Relaxed surfaces of GeSc2Te4 (R-3m)

Miller indices refer to the conventional cell with roughly a = 4.1 Å, c = 41.4 Å. A slab's termination, or an adsorbate's site, needn't be the most stable one. Unless it was free, the lattice is the bulk crystal's, which may come from another functional.

A (0001) slab (GeSc2Te4), relaxed in r2SCAN:
7
Lattice="4.1784 0 0 -2.0892 3.6186 0 0 0 25.2368" pbc="T T F"
Te 0 0 7.454
Sc 0 2.412 8.949
Te 2.089 1.206 10.872
Ge 0 0 12.618
Te 0 2.412 14.365
Sc 2.089 1.206 16.288
Te 0 0 17.783
